Relaxed crystal structures

Mn6PbSn (P-6m2), relaxed in r2SCAN:
{"group": "P-6m2", "cell": {"a": 5.894, "c": 4.634}, "sites": [["Mn", "3j", 0.8439, 0.1561, 0], ["Mn", "3k", 0.1596, 0.8404, 0.5], ["Sn", "1c", "1/3", "2/3", 0], ["Pb", "1f", "2/3", "1/3", 0.5]]}

Mn6InSb (P-6m2), relaxed in r2SCAN:
{"group": "P-6m2", "cell": {"a": 5.806, "c": 4.62}, "sites": [["Mn", "3j", 0.8383, 0.1617, 0], ["Mn", "3k", 0.1582, 0.8418, 0.5], ["Sb", "1c", "1/3", "2/3", 0], ["In", "1f", "2/3", "1/3", 0.5]]}

Tc3Mn3Sn2 (Amm2), relaxed in r2SCAN:
{"group": "Amm2", "cell": {"a": 4.462, "b": 5.95, "c": 9.635}, "sites": [["Tc", "2a", 0, 0, 0], ["Tc", "4d", 0, 0.2417, 0.2946], ["Mn", "2b", 0.5, 0, 0.7398], ["Mn", "4e", 0.5, 0.2479, 0.4616], ["Sn", "2a", 0, 0, 0.551], ["Sn", "2b", 0.5, 0, 0.2006]]}

Mn3Pb (Cmcm), relaxed in r2SCAN:
{"group": "Cmcm", "cell": {"a": 6.051, "b": 10.303, "c": 4.653}, "sites": [["Mn", "4c", 0, 0.1446, 0.25], ["Mn", "8g", 0.2345, 0.9151, 0.25], ["Pb", "4c", 0, 0.6646, 0.25]]}
